Relaxed structures: Pmn21 WTe2(001) on Im-3m V(111)

2 cells of WTe2(001) on 3 of V(111), with [110] along [1-21]; the film is strained by +4.3% and +0.6% in the plane and −3.1% along its normal. The learned potential PET-MAD placed the film on the substrate, for up to three pairs of terminations. DFT then relaxed up to 6 Å on each side of the interface, with the rest of the substrate held and the rest of the film rigid, and the same atoms of each slab alone.

The interface (16 Te, 42 V and 8 W atoms), relaxed in r2SCAN+rVV10:
66
Lattice="0 7.2968 0 -6.3192 -3.6484 0 0 0 38.4" pbc="T T F"
V -6.311 -1.221 7.483
V -4.205 2.427 7.483
V -2.098 6.075 7.483
V -4.204 -0.007 8.268
V -6.311 3.641 8.268
V -2.098 3.641 8.268
V -6.313 1.209 8.849
V -2.1 1.209 8.849
V -4.207 4.857 8.849
V -6.315 -1.219 9.786
V -4.209 2.43 9.786
V -2.102 6.078 9.786
V -4.21 -0.002 10.664
V -6.316 3.646 10.664
V -2.103 3.646 10.664
V -6.318 1.215 11.534
V -2.106 1.215 11.534
V -4.212 4.863 11.534
V -2.106 -1.216 12.376
V -4.213 2.432 12.376
V 0 2.432 12.376
V -6.304 -3.634 13.203
V -4.218 -0.016 13.195
V -2.119 3.645 13.203
V -6.317 1.203 14.04
V -2.104 1.224 14
V -4.226 -2.436 14.061
V -2.115 -1.202 14.883
V -4.206 2.416 14.908
V -0.015 2.421 14.927
V -6.295 -3.597 15.822
V -4.216 -0.052 15.838
V -2.159 3.632 15.823
V -2.133 1.219 16.545
V 0 4.845 16.466
V -4.233 -2.436 16.693
V -1.997 5.969 17.349
V -4.425 2.382 17.47
V -6.253 -1.021 17.566
V -3.472 0.141 18.423
V -0.516 0.598 18.365
V -2.371 2.886 18.369
Te -2.14 5.146 19.809
Te -5.137 2.892 20.047
Te -5.48 -0.554 20.333
Te -2.043 1.285 20.621
W -3.195 3.609 21.831
W -0.45 5.236 21.833
W -5.896 -2.716 22.008
W -3.123 -0.957 21.989
Te -4.314 1.351 23.226
Te -0.968 3.079 23.421
Te -1.145 -0.44 23.838
Te -4.154 -2.393 24.023
Te -5.655 0.197 26.906
Te -2.495 2.021 26.906
Te -5.635 3.808 27.549
Te -2.475 5.632 27.549
W -4.362 1.602 28.841
W -1.202 3.426 28.841
W -4.832 -1.225 29.054
W -1.672 0.6 29.054
Te -3.561 3.866 30.374
Te -0.402 5.69 30.374
Te -3.538 0.188 30.992
Te -0.378 2.012 30.992

The strained slab of Pmn21 WTe2(001) alone (16 Te and 8 W atoms), relaxed in r2SCAN+rVV10:
24
Lattice="0 7.2968 0 -6.3192 -3.6484 0 0 0 25.6" pbc="T T F"
Te -4.953 2.597 7.273
Te -1.794 4.418 7.276
Te -4.973 -1.015 7.883
Te -1.815 0.805 7.886
W -6.234 1.176 9.204
W -3.078 2.994 9.206
W -5.78 -3.28 9.43
W -2.627 -1.462 9.431
Te -3.888 0.731 10.726
Te -0.725 2.56 10.725
Te -3.906 4.415 11.366
Te -0.747 6.242 11.361
Te -5.569 0.002 14.235
Te -2.409 1.826 14.235
Te -5.549 3.613 14.878
Te -2.39 5.437 14.878
W -4.276 1.407 16.17
W -1.117 3.231 16.17
W -4.746 -1.42 16.383
W -1.586 0.405 16.383
Te -3.475 3.671 17.703
Te -0.316 5.495 17.703
Te -3.452 -0.007 18.321
Te -0.292 1.817 18.321
